Relaxed crystal structures

ZnMnGe2O6 (C2/c), relaxed in r2SCAN+U:
{"group": "C2/c", "cell": {"a": 10.026, "b": 9.486, "c": 5.496, "beta": 109.52}, "sites": [["Zn", "4e", 0, 0.2334, 0.25], ["Mn", "4e", 0, 0.8974, 0.25], ["Ge", "8f", 0.1943, 0.4143, 0.7291], ["O", "8f", 0.1166, 0.2552, 0.6026], ["O", "8f", 0.1202, 0.0834, 0.1521], ["O", "8f", 0.136, 0.4526, 0.992]]}

ZnMnSi2O6 (C2/c), relaxed in r2SCAN+U:
{"group": "C2/c", "cell": {"a": 9.823, "b": 9.398, "c": 5.355, "beta": 110.96}, "sites": [["Zn", "4e", 0, 0.236, 0.25], ["Mn", "4e", 0, 0.8941, 0.25], ["Si", "8f", 0.1958, 0.4172, 0.7186], ["O", "8f", 0.1177, 0.266, 0.6167], ["O", "8f", 0.1265, 0.0867, 0.1627], ["O", "8f", 0.1451, 0.4756, 0.9599]]}

LiMnSi2O6 (C2/c), relaxed in r2SCAN+U:
{"group": "C2/c", "cell": {"a": 9.796, "b": 8.809, "c": 5.241, "beta": 111.88}, "sites": [["Li", "4e", 0, 0.2517, 0.25], ["Mn", "4e", 0, 0.6032, 0.25], ["Si", "8f", 0.2024, 0.0919, 0.7417], ["O", "8f", 0.1155, 0.4102, 0.1331], ["O", "8f", 0.1316, 0.2561, 0.6553], ["O", "8f", 0.148, 0.0131, 0.967]]}

LiMnSi2O6 (P-1), relaxed in r2SCAN+U:
{"group": "P-1", "cell": {"a": 6.824, "b": 6.375, "c": 5.266, "alpha": 105, "beta": 107.32, "gamma": 83.9}, "sites": [["Li", "2i", 0.745, 0.2454, 0.2466], ["Mn", "2i", 0.3908, 0.5988, 0.2551], ["Si", "2i", 0.1094, 0.2945, 0.7345], ["Si", "2i", 0.7087, 0.8887, 0.7566], ["O", "2i", 0.7168, 0.5182, 0.1257], ["O", "2i", 0.4644, 0.3032, 0.3535], ["O", "2i", 0.8773, 0.3777, 0.6394], ["O", "2i", 0.6056, 0.1273, 0.8229], ["O", "2i", 0.1393, 0.1448, 0.9538], ["O", "2i", 0.8331, 0.8627, 0.5334]]}
